Relaxed structures from a DFT study of gaseous GeMe; name: methylgermanium

They can include metastable forms and fragments. An ion may have rearranged or come apart. Learned potentials proposed many of the starting structures.

The neutral form of GeMe (1 C, 1 Ge and 3 H atoms, doublet), relaxed in ωB97X-D3(BJ):
5
pbc="F F F"
Ge -1.664 0.308 -0.669
C 0.146 -0.004 0.083
H 0.572 -0.821 -0.517
H 0.133 -0.339 1.123
H 0.813 0.856 -0.02

The cation of GeMe (1 C, 1 Ge and 3 H atoms, charge +1, singlet), relaxed in ωB97X-D3(BJ):
5
pbc="F F F"
Ge 1.433 -0.487 -0.887
C -0.124 0.041 0.076
H -0.159 1.135 0.175
H -1.031 -0.29 -0.446
H -0.119 -0.399 1.082

The anion of GeMe (1 C, 1 Ge and 3 H atoms, charge -1, triplet), relaxed in ωB97X-D3(BJ):
5
pbc="F F F"
Ge -1.736 0.322 -0.671
C 0.163 -0.03 0.063
H 0.657 -0.836 -0.493
H 0.128 -0.322 1.119
H 0.788 0.867 -0.018
